Relaxed structures from a DFT study of these cases:
- a single Ru adatom on α-cristobalite SiO2(101) with 4.9 F per nm²
- a 2-atom Ru cluster on α-cristobalite SiO2(101) with 4.9 F per nm²
- a 3-atom Ru cluster on α-cristobalite SiO2(101) with 4.9 F per nm²
- a 4-atom Ru cluster on α-cristobalite SiO2(101) with 4.9 F per nm²
- a 5-atom Ru cluster on α-cristobalite SiO2(101) with 4.9 F per nm²
- a 6-atom Ru cluster on α-cristobalite SiO2(101) with 4.9 F per nm²

They can include metastable forms and reference structures, such as a clean host or a free molecule. Learned potentials proposed many of the starting structures, and made any amorphous part.

A slab (F8H8O56Ru6Si32, net moment 2 μB), relaxed in PBEsol with the first 40 atoms held:
110
Lattice="12.8567 0 0 -2.0524 12.6918 0 0 0 26.7" pbc="T T F"
H 7.08 2.814 2
H 3.353 5.987 2
H -0.375 9.16 2
H 8.755 12.333 2
H 1.73 0.184 2.474
H 10.859 3.357 2.474
H 7.132 6.53 2.474
H 3.405 9.703 2.474
O 5.86 1.102 3.332
O 2.133 4.275 3.332
O 11.262 7.448 3.332
O 7.535 10.621 3.332
Si 6.589 2.542 3.355
Si 2.862 5.715 3.355
Si -0.866 8.888 3.355
Si 8.264 12.061 3.355
Si 2.254 0.294 3.843
O 9.267 0.518 3.774
Si 11.383 3.467 3.843
O 5.539 3.691 3.774
Si 7.656 6.64 3.843
O 1.812 6.864 3.774
Si 3.929 9.813 3.843
O 10.941 10.037 3.774
O 0 2.816 3.898
O 9.129 5.989 3.898
O 5.402 9.162 3.898
O 1.675 12.335 3.898
Si 5.232 0.017 4.345
O 2.383 1.84 4.29
Si 1.505 3.19 4.345
O 11.512 5.013 4.29
Si 10.634 6.363 4.345
O 7.785 8.186 4.29
Si 6.907 9.536 4.345
O 4.058 11.359 4.29
O 7.806 2.578 4.414
O 4.078 5.75 4.414
O 0.351 8.923 4.414
O 9.48 12.096 4.414
Si 9.106 1.718 4.857
O 10.415 2.672 4.885
Si 5.376 4.893 4.852
O 6.686 5.846 4.884
Si 1.651 8.061 4.861
O 2.957 9.023 4.881
Si 10.782 11.237 4.86
O -0.767 12.194 4.883
O 1.558 3.84 5.825
O 6.951 10.165 5.843
O 5.238 0.635 5.856
O 10.68 6.954 5.86
O 8.898 1.118 6.35
O 5.147 4.3 6.343
O 1.445 7.467 6.348
O 10.584 10.677 6.37
O 0.35 2.068 7.316
Si 1.009 3.558 7.317
O 5.728 8.396 7.334
Si 6.434 9.852 7.345
Si 4.758 0.32 7.372
Si 10.215 6.702 7.399
O 2.001 11.557 7.392
O 9.433 5.279 7.451
O -0.071 4.651 7.743
Si 9.528 1.255 7.84
O 7.308 3.761 7.77
Si 5.842 4.43 7.805
O 3.583 6.932 7.837
Si 2.078 7.549 7.841
O 9.149 7.873 7.778
O 5.347 10.971 7.786
O 11.025 0.625 7.864
O 3.684 1.433 7.879
O -0.171 10.137 7.905
Si -1.643 10.805 7.863
Si 12.526 1.002 8.305
O 9.642 2.786 8.331
O 2.277 3.602 8.343
O 5.981 5.966 8.292
Si 5.074 7.302 8.325
O 2.209 9.1 8.324
O -1.492 12.354 8.338
O 6.006 0.404 8.4
Si 8.769 4.144 8.378
O 7.652 9.927 8.408
Si 1.341 10.453 8.373
O 11.438 6.78 8.452
Si 3.557 2.749 8.8
O 1.151 6.689 8.836
Si 8.957 9.07 8.841
Si 5.226 12.197 8.835
O 8.614 0.409 8.871
O 4.904 3.618 8.856
O 10.248 10.04 8.906
Si -0.416 5.607 9.068
F 11.168 4.593 9.646
F 12.508 1.635 9.782
F 5.066 7.875 9.799
F 8.532 4.631 9.863
F 1.351 11.018 9.853
F 3.286 2.309 10.333
F 8.728 8.504 10.296
F 4.988 11.651 10.294
Ru 1.274 5.74 10.673
Ru -0.154 3.795 11.207
Ru 2.07 3.793 11.773
Ru 0.683 6.635 12.618
Ru -0.645 4.762 13.157
Ru 1.561 4.724 13.755

A slab (F8H8O56Ru6Si32, net moment 2 μB), relaxed in rev-vdW-DF2 with the first 40 atoms held:
110
Lattice="12.8567 0 0 -2.0524 12.6918 0 0 0 26.7" pbc="T T F"
H 7.08 2.814 2
H 3.353 5.987 2
H -0.375 9.16 2
H 8.755 12.333 2
H 1.73 0.184 2.474
H 10.859 3.357 2.474
H 7.132 6.53 2.474
H 3.405 9.703 2.474
O 5.86 1.102 3.332
O 2.133 4.275 3.332
O 11.262 7.448 3.332
O 7.535 10.621 3.332
Si 6.589 2.542 3.355
Si 2.862 5.715 3.355
Si -0.866 8.888 3.355
Si 8.264 12.061 3.355
Si 2.254 0.294 3.843
O 9.267 0.518 3.774
Si 11.383 3.467 3.843
O 5.539 3.691 3.774
Si 7.656 6.64 3.843
O 1.812 6.864 3.774
Si 3.929 9.813 3.843
O 10.941 10.037 3.774
O 0 2.816 3.898
O 9.129 5.989 3.898
O 5.402 9.162 3.898
O 1.675 12.335 3.898
Si 5.232 0.017 4.345
O 2.383 1.84 4.29
Si 1.505 3.19 4.345
O 11.512 5.013 4.29
Si 10.634 6.363 4.345
O 7.785 8.186 4.29
Si 6.907 9.536 4.345
O 4.058 11.359 4.29
O 7.806 2.578 4.414
O 4.078 5.75 4.414
O 0.351 8.923 4.414
O 9.48 12.096 4.414
Si 9.105 1.715 4.864
O 10.417 2.671 4.895
Si 5.374 4.89 4.859
O 6.688 5.845 4.893
Si 1.649 8.059 4.865
O 2.96 9.023 4.891
Si 10.78 11.234 4.866
O -0.766 12.194 4.893
O 1.56 3.847 5.827
O 6.951 10.177 5.843
O 5.241 0.649 5.854
O 10.676 6.968 5.859
O 5.134 4.283 6.346
O 1.434 7.449 6.347
O 8.892 1.101 6.354
O 10.574 10.649 6.368
O 0.324 2.073 7.3
Si 0.99 3.566 7.315
O 5.718 8.39 7.314
Si 6.414 9.855 7.34
Si 4.732 0.327 7.361
O 9.427 5.267 7.433
Si 10.191 6.706 7.393
O 1.975 11.558 7.356
O -0.09 4.668 7.736
Si 9.526 1.236 7.847
O 7.3 3.729 7.771
Si 5.832 4.407 7.811
O 3.582 6.901 7.832
Si 2.081 7.538 7.836
O 9.109 7.869 7.771
O 5.316 10.972 7.776
O 11.022 0.593 7.873
O 3.647 1.44 7.856
O -0.172 10.097 7.905
Si -1.642 10.779 7.861
Si 12.531 0.984 8.295
O 9.653 2.775 8.326
O 5.989 5.952 8.284
Si 5.076 7.288 8.312
O 2.236 9.099 8.298
O -1.474 12.339 8.307
O 5.97 0.402 8.411
O 2.243 3.607 8.366
Si 8.766 4.129 8.365
O 7.627 9.932 8.418
Si 1.345 10.441 8.35
O 11.409 6.794 8.456
Si 3.526 2.74 8.81
O 1.137 6.703 8.837
Si 8.932 9.066 8.845
Si 5.197 12.193 8.838
O 8.59 0.403 8.877
O 4.881 3.608 8.864
O 10.234 10.028 8.908
Si -0.422 5.632 9.062
F 11.191 4.599 9.679
F 12.534 1.608 9.777
F 5.069 7.875 9.787
F 1.365 11.02 9.832
F 8.534 4.631 9.853
F 3.257 2.275 10.334
F 8.703 8.487 10.3
F 4.959 11.629 10.296
Ru 1.256 5.733 10.695
Ru -0.19 3.801 11.335
Ru 2.049 3.807 11.909
Ru 0.656 6.721 12.608
Ru -0.685 4.871 13.241
Ru 1.552 4.851 13.848
